Relaxed structures from a DFT study of these cases:
- MoF6 adsorbed on a full inhibitor layer of ethanol (bound by EtOH + OH* → C2H5O* + H2O; 5.4 per nm²) on amorphous Al2O3 with 7.2 OH per nm²
- the reaction [C2H5O]* + MoF6 → F* + [C2H5O]MoF5 at a full inhibitor layer of ethanol (bound by EtOH + OH* → C2H5O* + H2O; 5.4 per nm²) on amorphous Al2O3 with 7.2 OH per nm²
- the reaction O-H* + MoF6 → O-MoF5* + HF at a full inhibitor layer of ethanol (bound by EtOH + OH* → C2H5O* + H2O; 5.4 per nm²) on amorphous Al2O3 with 7.2 OH per nm²
- the reaction MoF6 → MoF5* + F* at a full inhibitor layer of ethanol (bound by EtOH + OH* → C2H5O* + H2O; 5.4 per nm²) on amorphous Al2O3 with 7.2 OH per nm²
- MoF6 adsorbed on a full inhibitor layer of ethanol (bound by EtOH + OH* → C2H5O* + H2O; 5.4 per nm²), less one molecule per cell, on amorphous Al2O3 with 7.2 OH per nm²
- the reaction [C2H5O]* + MoF6 → F* + [C2H5O]MoF5 at a full inhibitor layer of ethanol (bound by EtOH + OH* → C2H5O* + H2O; 5.4 per nm²), less one molecule per cell, on amorphous Al2O3 with 7.2 OH per nm²
- the reaction O-H* + MoF6 → O-MoF5* + HF at a full inhibitor layer of ethanol (bound by EtOH + OH* → C2H5O* + H2O; 5.4 per nm²), less one molecule per cell, on amorphous Al2O3 with 7.2 OH per nm²
- the reaction MoF6 → MoF5* + F* at a full inhibitor layer of ethanol (bound by EtOH + OH* → C2H5O* + H2O; 5.4 per nm²), less one molecule per cell, on amorphous Al2O3 with 7.2 OH per nm²

They can include metastable forms and reference structures, such as a clean host or a free molecule. Learned potentials proposed many of the starting structures, and made any amorphous part.

A slab (Al36C12F6H38MoO61), relaxed in r2SCAN+rVV10 with the first 52 atoms held:
154
Lattice="10.3634 0 0 -0.0736 10.699 0 0 0 30" pbc="T T F"
H 0.559 4.656 6
H 9.607 0.713 6.199
H 5.632 10.403 6.731
O 0.467 5.129 6.829
O 9.748 10.666 6.761
H 9.216 6.821 7.071
O 5.081 10.394 7.52
H 5.85 3.325 7.611
H 1.074 0.032 7.696
O 8.667 6.339 7.703
O 9.895 2.857 7.856
O 7.309 9.059 7.923
O 7.394 1.112 8.008
O 5.21 2.731 8.013
O 2.407 3.369 8.13
Al 9.449 4.684 8.081
Al 1.776 5.05 8.104
O 2.843 6.349 8.106
Al 8.641 10.293 8.097
O 1.708 0.529 8.281
Al 1.059 2.227 8.485
Al 5.694 1.061 8.626
O 7.882 4.029 8.639
O 9.609 8.793 8.656
Al 8.473 2.212 8.85
Al 5.698 9.097 8.78
Al 8.071 7.672 8.858
O 3.776 9.044 9.201
Al 3.864 3.176 9.336
O 0.419 4.942 9.326
O 9.387 0.712 9.424
Al 3.141 7.388 9.432
O 4.031 1.361 9.509
O 6.329 7.542 9.528
Al 2.936 10.63 9.5
O 5.972 10.427 9.972
Al 6.879 4.149 10.114
O 0.801 2.328 10.245
O 5.134 4.168 10.174
Al 10.305 8.272 10.16
O 1.593 7.613 10.329
O 9.011 7.104 10.36
O 7.605 2.534 10.503
O 2.728 4.054 10.619
Al 0.226 0.58 10.739
O 4.096 6.629 10.674
Al 0.954 4.024 10.781
O 1.936 10.629 10.955
O 7.274 5.504 11.122
Al 5.875 6.843 11.183
O 9.971 9.604 11.252
Al 4.009 4.947 11.604
Al 5.882 10.108 11.636
Al 8.895 5.927 11.702
O 10.086 4.573 11.964
Al 8 1.814 12.096
Al 2.001 7.279 12.08
O 9.718 1.306 12.198
O 6.376 8.451 12.207
O 4.387 10.562 12.476
O 6.877 0.533 12.597
O 2.489 5.648 12.585
O 5.231 5.97 12.62
O 0.3 7.444 12.675
Al 2.557 10.428 12.686
O 4.462 3.593 12.783
Al 10.119 9.154 12.906
O 2.749 8.549 13.052
O 7.57 3.122 13.155
O 2.287 1.486 13.293
O 8.646 5.949 13.508
O 0.902 10.266 13.535
Al 0.364 1.257 13.718
Al 3.507 2.555 13.816
Al 5.987 3.365 13.775
Al 9.745 4.379 13.851
Al 7.096 8.528 13.895
Al 5.402 0.246 14.006
O 8.844 8.614 13.961
Al 2.287 5.412 14.316
Al 5.129 6.177 14.322
O 0.152 2.892 14.355
O 5.077 1.916 14.467
Al 9.966 7.072 14.452
O 0.596 5.549 14.584
O 6.504 7.152 14.788
O 6.631 9.991 14.831
O 2.884 3.834 14.939
O 6.012 4.735 14.914
O 3.494 6.621 14.89
Al 2.849 8.391 14.916
O 3.888 10.04 14.855
O 9.416 0.829 14.956
Al 7.63 5.633 15.06
O 0.987 8.085 15.188
O 8.621 4.18 15.344
Al 8.088 0.004 15.74
Al 9.207 2.529 15.71
H 3.872 10.131 15.826
O 8.863 6.739 15.902
H 0.74 8.63 15.946
H 2.063 1.482 16.136
O 7.575 1.667 16.281
C 2.525 3.578 16.349
H 1.479 3.853 16.478
H 3.765 1.827 16.567
C 2.728 2.133 16.71
H 5.846 2.692 16.718
O 3.054 8.728 16.659
H 3.169 4.231 16.942
O 8.502 9.673 17.034
H 5.484 0.235 17.226
C 6.599 2.094 17.238
O 10.103 2.579 17.219
H 9.882 5.545 17.244
C 9.283 6.464 17.238
H 9.909 7.291 17.58
H 0.109 9.309 17.562
H 10.059 0.291 17.674
H 1.95 7.315 17.696
H 2.471 1.993 17.759
H 7.437 5.495 17.781
H 3.7 7.121 17.761
C 2.898 7.877 17.757
C 9.623 9.965 17.836
C 5.967 0.912 17.939
H 7.086 2.746 17.966
F 5.01 4.997 18.138
C 8.061 6.333 18.116
H 7.472 7.251 18.077
H 6.715 0.33 18.478
C 9.643 2.888 18.501
H 8.957 3.751 18.479
H 5.207 1.249 18.645
H 9.058 2.048 18.913
C 2.943 8.679 19.044
H 2.157 9.437 19.039
H 1.024 4.027 19.066
H 3.905 9.188 19.135
H 8.339 6.128 19.152
C 9.321 9.746 19.306
C 0.429 3.192 19.443
H 1.083 2.324 19.549
H 9.002 8.719 19.49
F 4.048 3.117 19.65
H 8.521 10.411 19.636
F 3.076 5.497 19.799
H 2.804 8.039 19.917
H 10.205 9.95 19.916
Mo 4.764 4.786 19.958
F 6.443 4.042 20.078
F 5.45 6.466 20.214
H 0.055 3.458 20.434
F 4.529 4.57 21.763

A slab (Al36C12F6H38MoO61), relaxed in r2SCAN+rVV10 with the first 52 atoms held:
154
Lattice="10.3634 0 0 -0.0736 10.699 0 0 0 30" pbc="T T F"
H 0.559 4.656 6
H 9.607 0.713 6.199
H 5.632 10.403 6.731
O 0.467 5.129 6.829
O 9.748 10.666 6.761
H 9.216 6.821 7.071
O 5.081 10.394 7.52
H 5.85 3.325 7.611
H 1.074 0.032 7.696
O 8.667 6.339 7.703
O 9.895 2.857 7.856
O 7.309 9.059 7.923
O 7.394 1.112 8.008
O 5.21 2.731 8.013
O 2.407 3.369 8.13
Al 9.449 4.684 8.081
Al 1.776 5.05 8.104
O 2.843 6.349 8.106
Al 8.641 10.293 8.097
O 1.708 0.529 8.281
Al 1.059 2.227 8.485
Al 5.694 1.061 8.626
O 7.882 4.029 8.639
O 9.609 8.793 8.656
Al 8.473 2.212 8.85
Al 5.698 9.097 8.78
Al 8.071 7.672 8.858
O 3.776 9.044 9.201
Al 3.864 3.176 9.336
O 0.419 4.942 9.326
O 9.387 0.712 9.424
Al 3.141 7.388 9.432
O 4.031 1.361 9.509
O 6.329 7.542 9.528
Al 2.936 10.63 9.5
O 5.972 10.427 9.972
Al 6.879 4.149 10.114
O 0.801 2.328 10.245
O 5.134 4.168 10.174
Al 10.305 8.272 10.16
O 1.593 7.613 10.329
O 9.011 7.104 10.36
O 7.605 2.534 10.503
O 2.728 4.054 10.619
Al 0.226 0.58 10.739
O 4.096 6.629 10.674
Al 0.954 4.024 10.781
O 1.936 10.629 10.955
O 7.274 5.504 11.122
Al 5.875 6.843 11.183
O 9.971 9.604 11.252
Al 4.009 4.947 11.604
Al 5.866 10.11 11.636
Al 8.899 5.919 11.707
O 10.089 4.561 11.967
Al 8.001 1.822 12.103
Al 2.009 7.282 12.07
O 9.713 1.283 12.221
O 6.377 8.459 12.205
O 4.373 10.558 12.508
O 6.844 0.562 12.578
O 2.506 5.66 12.587
O 5.228 5.976 12.62
O 0.309 7.433 12.661
Al 2.539 10.441 12.667
O 4.485 3.59 12.784
Al 10.122 9.143 12.896
O 2.745 8.568 13.034
O 7.579 3.121 13.179
O 2.29 1.464 13.328
O 8.657 5.929 13.515
O 0.902 10.245 13.539
Al 0.332 1.212 13.779
Al 3.506 2.558 13.8
Al 5.996 3.349 13.817
Al 9.739 4.353 13.87
Al 7.119 8.539 13.891
Al 5.441 0.244 13.997
O 8.866 8.593 13.951
Al 2.297 5.428 14.313
Al 5.151 6.187 14.318
O 0.125 2.857 14.372
Al 9.986 7.062 14.435
O 5.046 1.896 14.481
O 0.607 5.536 14.579
O 6.528 7.155 14.773
O 6.678 10.014 14.789
O 2.893 3.853 14.908
O 6.026 4.745 14.929
O 3.503 6.67 14.89
Al 2.828 8.406 14.877
O 4.071 9.784 14.933
O 9.405 0.774 15.04
Al 7.661 5.638 15.086
O 1.033 8.07 15.187
O 8.654 4.188 15.392
Al 8.024 0.032 15.846
Al 9.219 2.507 15.77
O 8.884 6.787 15.885
H 0.702 8.684 15.873
H 4.178 9.96 15.878
O 7.511 1.737 16.231
F 2.291 0.23 16.341
H 2.32 2.409 16.295
C 2.466 3.487 16.278
H 1.49 3.941 16.442
H 5.339 7.649 16.722
H 4.826 1.432 16.808
H 4.472 3.496 17.036
O 2.875 8.727 16.966
F 0.34 9.777 17.055
H 2.971 6.702 17.185
C 9.36 6.662 17.23
O 7.853 9.741 17.246
O 10.031 2.422 17.315
H 6.532 3.16 17.333
C 3.504 3.933 17.268
H 3.619 5.014 17.267
H 10.036 5.806 17.285
C 6.79 2.098 17.417
H 9.917 7.565 17.481
H 5.82 0.19 17.611
C 5.551 1.249 17.6
C 3.379 7.579 17.683
C 4.886 7.59 17.712
H 7.594 5.622 17.907
H 7.552 7.396 18.078
Mo 1.902 10.2 18.064
H 9.019 3.982 18.218
H 0.407 4.129 18.213
C 8.184 6.514 18.159
H 5.241 6.677 18.198
H 7.457 1.986 18.278
C 9.947 3.401 18.319
H 3.206 3.613 18.267
H 5.249 8.44 18.288
F 2.608 1.232 18.392
C 8.402 9.96 18.533
H 8.979 0.234 18.573
H 5.069 1.477 18.551
H 2.988 7.588 18.695
H 9.177 9.211 18.726
F 1.309 8.621 18.919
H 8.515 6.401 19.194
F 3.364 9.854 19.157
F 0.775 0.129 19.305
H 6.607 10.637 19.583
C 10.017 2.835 19.724
H 6.89 8.895 19.667
C 7.379 9.87 19.652
H 9.234 2.092 19.892
H 0.614 2.357 19.906
H 9.886 3.642 20.45
H 7.894 9.997 20.608

A slab (Al36C12F6H38MoO61), relaxed in r2SCAN+rVV10 with the first 52 atoms held:
154
Lattice="10.3634 0 0 -0.0736 10.699 0 0 0 30" pbc="T T F"
H 0.559 4.656 6
H 9.607 0.713 6.199
H 5.632 10.403 6.731
O 0.467 5.129 6.829
O 9.748 10.666 6.761
H 9.216 6.821 7.071
O 5.081 10.394 7.52
H 5.85 3.325 7.611
H 1.074 0.032 7.696
O 8.667 6.339 7.703
O 9.895 2.857 7.856
O 7.309 9.059 7.923
O 7.394 1.112 8.008
O 5.21 2.731 8.013
O 2.407 3.369 8.13
Al 9.449 4.684 8.081
Al 1.776 5.05 8.104
O 2.843 6.349 8.106
Al 8.641 10.293 8.097
O 1.708 0.529 8.281
Al 1.059 2.227 8.485
Al 5.694 1.061 8.626
O 7.882 4.029 8.639
O 9.609 8.793 8.656
Al 8.473 2.212 8.85
Al 5.698 9.097 8.78
Al 8.071 7.672 8.858
O 3.776 9.044 9.201
Al 3.864 3.176 9.336
O 0.419 4.942 9.326
O 9.387 0.712 9.424
Al 3.141 7.388 9.432
O 4.031 1.361 9.509
O 6.329 7.542 9.528
Al 2.936 10.63 9.5
O 5.972 10.427 9.972
Al 6.879 4.149 10.114
O 0.801 2.328 10.245
O 5.134 4.168 10.174
Al 10.305 8.272 10.16
O 1.593 7.613 10.329
O 9.011 7.104 10.36
O 7.605 2.534 10.503
O 2.728 4.054 10.619
Al 0.226 0.58 10.739
O 4.096 6.629 10.674
Al 0.954 4.024 10.781
O 1.936 10.629 10.955
O 7.274 5.504 11.122
Al 5.875 6.843 11.183
O 9.971 9.604 11.252
Al 4.009 4.947 11.604
Al 5.873 10.11 11.637
Al 8.897 5.919 11.705
O 10.089 4.564 11.966
Al 8.006 1.82 12.101
Al 2.006 7.288 12.074
O 9.718 1.289 12.222
O 6.376 8.458 12.218
O 4.377 10.558 12.498
O 6.854 0.557 12.581
O 2.501 5.661 12.577
O 5.23 5.97 12.616
O 0.309 7.443 12.676
Al 2.543 10.43 12.674
O 4.477 3.584 12.78
Al 10.11 9.15 12.899
O 2.75 8.558 13.051
O 7.582 3.128 13.168
O 2.297 1.457 13.339
O 8.653 5.93 13.515
O 0.9 10.246 13.525
Al 0.35 1.221 13.775
Al 3.514 2.548 13.808
Al 5.994 3.353 13.785
Al 9.736 4.352 13.867
Al 7.109 8.542 13.912
Al 5.424 0.236 14.003
O 8.857 8.599 13.961
Al 2.294 5.422 14.297
Al 5.149 6.189 14.311
O 0.145 2.87 14.369
Al 9.985 7.069 14.443
O 5.063 1.898 14.481
O 0.605 5.541 14.575
O 6.514 7.158 14.796
O 6.674 10.028 14.81
O 2.888 3.846 14.9
O 6.025 4.743 14.906
O 3.505 6.65 14.886
Al 2.852 8.399 14.903
O 4.02 9.841 14.927
O 9.45 0.792 15.052
Al 7.655 5.628 15.074
O 1.032 8.074 15.214
O 8.65 4.176 15.394
Al 8.074 0.024 15.827
Al 9.268 2.519 15.806
O 8.877 6.765 15.879
H 4.142 10.08 15.867
H 0.751 8.544 16.015
F 1.892 0.042 16.32
O 7.615 1.702 16.325
H 1.971 2.543 16.251
C 2.389 3.546 16.256
H 1.553 4.224 16.434
H 6.191 3.134 16.609
O 2.981 8.548 16.913
H 5.726 1.502 17.079
C 6.539 2.228 17.105
H 4.065 4.62 17.063
H 2.548 6.542 17.096
H 5.034 6.769 17.132
O 8.181 9.622 17.129
H 4.173 2.861 17.221
O 10.141 2.453 17.317
C 3.498 3.71 17.257
H 9.979 5.827 17.347
C 9.242 6.631 17.25
F 4.128 0.054 17.383
H 9.685 7.57 17.577
H 7.515 5.422 17.732
C 3.028 7.326 17.686
F 0.785 9.147 17.761
H 7.303 7.184 17.925
C 4.458 6.988 18.032
Mo 2.319 10.197 18.05
C 7.997 6.354 18.056
F 2.388 1.318 18.316
H 3.079 3.76 18.263
H 0.802 3.947 18.305
C 10.24 3.349 18.382
H 9.423 4.085 18.362
C 6.895 2.549 18.538
H 4.932 7.827 18.534
C 8.366 9.936 18.493
H 8.86 0.246 18.605
H 7.661 3.319 18.6
H 2.424 7.444 18.588
H 4.498 6.12 18.692
H 6.263 10.371 18.806
H 9.109 9.253 18.922
H 5.999 2.921 19.043
H 7.244 1.672 19.077
H 8.222 6.242 19.119
H 6.756 8.766 19.339
F 3.468 9.427 19.271
C 7.071 9.808 19.278
F 1.345 10.358 19.62
C 10.243 2.666 19.738
H 0.717 1.976 19.827
H 9.324 2.102 19.896
H 7.2 10.176 20.299
H 10.326 3.413 20.532

A slab (Al36C12H38O61), relaxed in r2SCAN+rVV10 with the first 52 atoms held:
147
Lattice="10.3634 0 0 -0.0736 10.699 0 0 0 27.5" pbc="T T F"
H 0.559 4.656 6
H 9.607 0.713 6.199
H 5.632 10.403 6.731
O 0.467 5.129 6.829
O 9.748 10.666 6.761
H 9.216 6.821 7.071
O 5.081 10.394 7.52
H 5.85 3.325 7.611
H 1.074 0.032 7.696
O 8.667 6.339 7.703
O 9.895 2.857 7.856
O 7.309 9.059 7.923
O 7.394 1.112 8.008
O 5.21 2.731 8.013
O 2.407 3.369 8.13
Al 9.449 4.684 8.081
Al 1.776 5.05 8.104
O 2.843 6.349 8.106
Al 8.641 10.293 8.097
O 1.708 0.529 8.281
Al 1.059 2.227 8.485
Al 5.694 1.061 8.626
O 7.882 4.029 8.639
O 9.609 8.793 8.656
Al 8.473 2.212 8.85
Al 5.698 9.097 8.78
Al 8.071 7.672 8.858
O 3.776 9.044 9.201
Al 3.864 3.176 9.336
O 0.419 4.942 9.326
O 9.387 0.712 9.424
Al 3.141 7.388 9.432
O 4.031 1.361 9.509
O 6.329 7.542 9.528
Al 2.936 10.63 9.5
O 5.972 10.427 9.972
Al 6.879 4.149 10.114
O 0.801 2.328 10.245
O 5.134 4.168 10.174
Al 10.305 8.272 10.16
O 1.593 7.613 10.329
O 9.011 7.104 10.36
O 7.605 2.534 10.503
O 2.728 4.054 10.619
Al 0.226 0.58 10.739
O 4.096 6.629 10.674
Al 0.954 4.024 10.781
O 1.936 10.629 10.955
O 7.274 5.504 11.122
Al 5.875 6.843 11.183
O 9.971 9.604 11.252
Al 4.009 4.947 11.604
Al 5.878 10.114 11.639
Al 8.897 5.926 11.701
O 10.086 4.571 11.962
Al 8.001 1.816 12.097
Al 2.003 7.274 12.082
O 9.715 1.297 12.201
O 6.371 8.455 12.208
O 4.38 10.563 12.482
O 6.866 0.545 12.598
O 2.492 5.642 12.594
O 5.228 5.972 12.621
O 0.298 7.435 12.672
Al 2.55 10.419 12.684
O 4.496 3.58 12.753
Al 10.114 9.146 12.903
O 2.749 8.546 13.056
O 7.583 3.124 13.164
O 2.284 1.475 13.298
O 8.643 5.94 13.507
O 0.9 10.255 13.532
Al 0.358 1.242 13.727
Al 3.517 2.553 13.76
Al 5.997 3.355 13.786
Al 9.734 4.367 13.85
Al 7.09 8.529 13.898
Al 5.392 0.245 14.014
O 8.838 8.607 13.953
O 0.141 2.882 14.341
Al 2.281 5.408 14.327
Al 5.124 6.177 14.321
Al 9.961 7.065 14.448
O 5.056 1.917 14.473
O 0.589 5.536 14.592
O 6.498 7.15 14.788
O 6.625 9.994 14.827
O 2.902 3.821 14.899
O 6.011 4.733 14.916
O 3.49 6.622 14.897
Al 2.84 8.396 14.925
O 3.9 10.026 14.873
O 9.423 0.811 14.973
Al 7.631 5.629 15.056
O 0.981 8.072 15.184
O 8.629 4.179 15.362
Al 8.075 0.007 15.746
Al 9.221 2.518 15.723
H 3.905 10.098 15.846
O 8.848 6.753 15.891
H 0.744 8.602 15.957
O 7.553 1.686 16.229
H 2.804 2.251 16.246
C 2.574 3.322 16.243
H 1.5 3.414 16.383
O 3.008 8.743 16.672
H 5.624 2.016 16.847
H 4.448 3.976 17.086
O 8.41 9.664 17.054
C 6.643 2.166 17.219
O 10.101 2.46 17.225
H 9.878 5.584 17.234
C 9.256 6.481 17.229
H 6.796 3.247 17.308
C 3.378 4.054 17.284
H 3.111 5.111 17.314
H 4.757 6.902 17.523
H 2.237 7 17.473
H 0.045 9.334 17.508
H 9.852 7.323 17.588
H 7.426 5.455 17.737
H 9.922 0.269 17.808
C 2.846 7.877 17.757
C 9.538 9.918 17.867
C 8.025 6.306 18.089
H 7.415 7.21 18.051
H 0.47 4.093 18.247
H 3.165 3.628 18.267
C 4.191 7.423 18.299
C 10.16 3.228 18.384
H 6.635 0.412 18.476
C 6.823 1.484 18.557
H 9.175 3.653 18.642
H 4.778 8.289 18.613
H 2.285 8.388 18.553
H 7.839 1.626 18.93
H 8.293 6.094 19.125
H 4.074 6.752 19.155
H 6.123 1.906 19.283
H 1.284 1.971 19.301
C 9.279 9.536 19.311
H 8.997 8.486 19.398
C 0.316 2.411 19.555
H 8.466 10.134 19.727
H 9.999 1.593 19.799
H 10.174 9.704 19.915
H 0.438 3.036 20.443

A slab (Al36C12H38O61), relaxed in r2SCAN+rVV10 with the first 52 atoms held:
147
Lattice="10.3634 0 0 -0.0736 10.699 0 0 0 27.5" pbc="T T F"
H 0.559 4.656 6
H 9.607 0.713 6.199
H 5.632 10.403 6.731
O 0.467 5.129 6.829
O 9.748 10.666 6.761
H 9.216 6.821 7.071
O 5.081 10.394 7.52
H 5.85 3.325 7.611
H 1.074 0.032 7.696
O 8.667 6.339 7.703
O 9.895 2.857 7.856
O 7.309 9.059 7.923
O 7.394 1.112 8.008
O 5.21 2.731 8.013
O 2.407 3.369 8.13
Al 9.449 4.684 8.081
Al 1.776 5.05 8.104
O 2.843 6.349 8.106
Al 8.641 10.293 8.097
O 1.708 0.529 8.281
Al 1.059 2.227 8.485
Al 5.694 1.061 8.626
O 7.882 4.029 8.639
O 9.609 8.793 8.656
Al 8.473 2.212 8.85
Al 5.698 9.097 8.78
Al 8.071 7.672 8.858
O 3.776 9.044 9.201
Al 3.864 3.176 9.336
O 0.419 4.942 9.326
O 9.387 0.712 9.424
Al 3.141 7.388 9.432
O 4.031 1.361 9.509
O 6.329 7.542 9.528
Al 2.936 10.63 9.5
O 5.972 10.427 9.972
Al 6.879 4.149 10.114
O 0.801 2.328 10.245
O 5.134 4.168 10.174
Al 10.305 8.272 10.16
O 1.593 7.613 10.329
O 9.011 7.104 10.36
O 7.605 2.534 10.503
O 2.728 4.054 10.619
Al 0.226 0.58 10.739
O 4.096 6.629 10.674
Al 0.954 4.024 10.781
O 1.936 10.629 10.955
O 7.274 5.504 11.122
Al 5.875 6.843 11.183
O 9.971 9.604 11.252
Al 4.009 4.947 11.604
Al 5.876 10.115 11.64
Al 8.893 5.923 11.7
O 10.089 4.576 11.964
Al 7.998 1.817 12.098
Al 2.005 7.279 12.084
O 9.713 1.298 12.198
O 6.369 8.455 12.205
O 4.379 10.56 12.49
O 6.861 0.548 12.599
O 2.486 5.642 12.589
O 5.236 5.963 12.613
O 0.311 7.456 12.697
Al 2.548 10.42 12.692
O 4.488 3.583 12.762
Al 10.106 9.162 12.905
O 2.754 8.546 13.059
O 7.575 3.119 13.169
O 2.281 1.481 13.302
O 8.653 5.951 13.507
O 0.898 10.261 13.532
Al 0.354 1.245 13.725
Al 3.506 2.563 13.773
Al 5.992 3.351 13.794
Al 9.748 4.381 13.855
Al 7.089 8.532 13.892
Al 5.382 0.254 14.017
O 8.835 8.619 13.956
O 0.142 2.885 14.339
Al 2.286 5.417 14.324
Al 5.137 6.17 14.31
O 5.044 1.921 14.489
Al 9.976 7.083 14.457
O 0.595 5.543 14.601
O 6.502 7.151 14.781
O 6.604 9.992 14.82
O 2.905 3.834 14.917
O 6.019 4.733 14.92
O 3.512 6.615 14.866
Al 2.842 8.375 14.925
O 3.846 10.046 14.876
O 9.4 0.818 14.955
Al 7.639 5.638 15.052
O 1.003 8.082 15.212
O 8.637 4.192 15.358
Al 8.055 0.019 15.739
Al 9.208 2.524 15.704
H 3.747 10.227 15.824
O 8.849 6.77 15.888
O 7.534 1.702 16.221
H 0.924 8.259 16.16
C 2.629 3.397 16.293
H 3.123 2.427 16.413
H 1.555 3.245 16.388
O 2.968 8.55 16.705
H 4.99 1.048 16.955
H 5.01 8.791 17.033
H 6.353 3.12 17.104
H 4.252 4.541 17.139
O 8.311 9.694 17.078
O 10.062 2.457 17.222
H 2.681 5.362 17.205
C 3.18 4.391 17.284
H 9.88 5.709 17.318
C 9.199 6.561 17.251
C 6.795 2.15 17.357
H 4.365 7.201 17.417
C 4.127 8.277 17.454
H 9.707 7.454 17.621
H 7.42 5.419 17.7
C 5.72 1.164 17.76
H 10.225 9.388 17.81
H 9.724 0.339 17.936
H 6.151 0.188 17.991
H 7.271 7.182 17.955
C 9.327 9.994 18.018
C 7.937 6.322 18.052
H 7.493 2.301 18.189
H 0.518 4.1 18.158
C 10.156 3.289 18.336
H 3.011 4.015 18.295
H 5.192 1.525 18.646
H 9.198 3.789 18.552
C 3.938 8.7 18.897
H 3.71 9.767 18.954
H 8.165 6.163 19.107
H 3.106 8.154 19.346
H 1.172 1.984 19.352
C 8.847 9.709 19.427
H 4.841 8.507 19.482
H 8.533 8.668 19.529
C 0.235 2.507 19.56
H 7.99 10.342 19.673
H 9.853 1.758 19.834
H 9.639 9.904 20.154
H 0.387 3.172 20.414

A slab (Al36C12F6H38MoO61), relaxed in r2SCAN+rVV10 with the first 52 atoms held:
154
Lattice="10.3634 0 0 -0.0736 10.699 0 0 0 30" pbc="T T F"
H 0.559 4.656 6
H 9.607 0.713 6.199
H 5.632 10.403 6.731
O 0.467 5.129 6.829
O 9.748 10.666 6.761
H 9.216 6.821 7.071
O 5.081 10.394 7.52
H 5.85 3.325 7.611
H 1.074 0.032 7.696
O 8.667 6.339 7.703
O 9.895 2.857 7.856
O 7.309 9.059 7.923
O 7.394 1.112 8.008
O 5.21 2.731 8.013
O 2.407 3.369 8.13
Al 9.449 4.684 8.081
Al 1.776 5.05 8.104
O 2.843 6.349 8.106
Al 8.641 10.293 8.097
O 1.708 0.529 8.281
Al 1.059 2.227 8.485
Al 5.694 1.061 8.626
O 7.882 4.029 8.639
O 9.609 8.793 8.656
Al 8.473 2.212 8.85
Al 5.698 9.097 8.78
Al 8.071 7.672 8.858
O 3.776 9.044 9.201
Al 3.864 3.176 9.336
O 0.419 4.942 9.326
O 9.387 0.712 9.424
Al 3.141 7.388 9.432
O 4.031 1.361 9.509
O 6.329 7.542 9.528
Al 2.936 10.63 9.5
O 5.972 10.427 9.972
Al 6.879 4.149 10.114
O 0.801 2.328 10.245
O 5.134 4.168 10.174
Al 10.305 8.272 10.16
O 1.593 7.613 10.329
O 9.011 7.104 10.36
O 7.605 2.534 10.503
O 2.728 4.054 10.619
Al 0.226 0.58 10.739
O 4.096 6.629 10.674
Al 0.954 4.024 10.781
O 1.936 10.629 10.955
O 7.274 5.504 11.122
Al 5.875 6.843 11.183
O 9.971 9.604 11.252
Al 4.009 4.947 11.604
Al 5.867 10.063 11.62
Al 8.944 5.994 11.77
O 10.145 4.595 12.005
Al 7.971 1.809 12.097
Al 1.881 7.227 12.068
O 9.703 1.284 12.22
O 6.336 8.437 12.239
O 0.164 7.34 12.439
O 4.358 10.519 12.473
O 6.824 0.52 12.573
O 2.477 5.647 12.614
O 5.226 5.946 12.616
Al 2.562 10.375 12.63
O 4.405 3.572 12.792
Al 9.92 8.921 12.858
O 2.656 8.53 13.057
O 7.49 3.028 13.209
O 2.211 1.339 13.372
O 8.537 5.856 13.498
O 0.727 10.126 13.573
Al 0.257 1.291 13.767
Al 3.421 2.516 13.782
Al 5.934 3.334 13.819
Al 5.449 0.277 13.938
Al 9.782 4.536 13.901
Al 7.066 8.559 13.953
O 8.746 8.779 14.053
O 0.134 2.955 14.338
Al 2.31 5.412 14.337
Al 5.194 6.132 14.308
O 4.961 1.877 14.461
H 0.882 9.785 14.48
O 0.653 5.731 14.734
O 6.491 7.165 14.839
Al 3.028 8.317 14.845
O 6.583 10.054 14.848
O 2.839 3.803 14.918
O 6.033 4.713 14.94
O 3.568 6.602 14.883
O 4.004 9.861 14.894
Al 7.683 5.664 15.041
O 9.41 0.842 15.068
O 8.691 4.239 15.39
O 1.32 8.375 15.51
Al 7.974 0.107 15.83
Al 9.209 2.587 15.754
H 4.071 10.165 15.808
F 1.816 0.059 16.007
Al 0.148 6.943 15.977
O 7.478 1.842 16.17
C 2.515 3.447 16.318
O 8.755 6.617 16.265
H 2.668 2.369 16.414
H 1.454 3.635 16.462
H 4.777 1.822 16.747
O 3.183 8.409 16.874
H 4.441 4.091 17.042
H 5.059 7.699 17.012
F 10.122 8.523 17.141
H 6.639 3.379 17.229
H 3.142 5.301 17.195
C 6.795 2.3 17.343
O 9.981 2.46 17.305
C 3.382 4.24 17.258
F 1.067 6.325 17.258
Mo 1.521 9.372 17.295
O 7.737 9.946 17.315
C 5.476 1.586 17.544
H 6.389 5.972 17.533
H 5.646 0.508 17.557
C 8.543 6.185 17.642
C 4.395 8.294 17.64
H 8.727 5.112 17.683
H 4.845 9.284 17.75
H 6.986 7.599 17.953
F 0.441 10.641 18.046
C 7.153 6.53 18.088
H 7.446 2.148 18.21
H 0.326 4.2 18.171
F 2.839 10.415 18.159
H 3.18 3.92 18.281
H 9.275 6.681 18.278
C 10.226 3.238 18.439
H 5.025 1.865 18.498
C 8.162 10.159 18.642
H 8.719 0.439 18.745
H 1.683 2.185 18.948
H 3.522 6.767 18.889
F 1.475 8.475 18.897
H 8.925 9.414 18.9
H 9.281 3.487 18.953
C 4.149 7.653 18.987
H 7.042 6.269 19.143
C 0.763 2.519 19.431
H 5.107 7.355 19.408
H 6.345 0.105 19.528
H 6.554 9.063 19.597
H 3.674 8.344 19.679
C 7.036 10.039 19.655
H 0.274 1.635 19.84
H 1.019 3.19 20.256
H 7.449 10.144 20.662
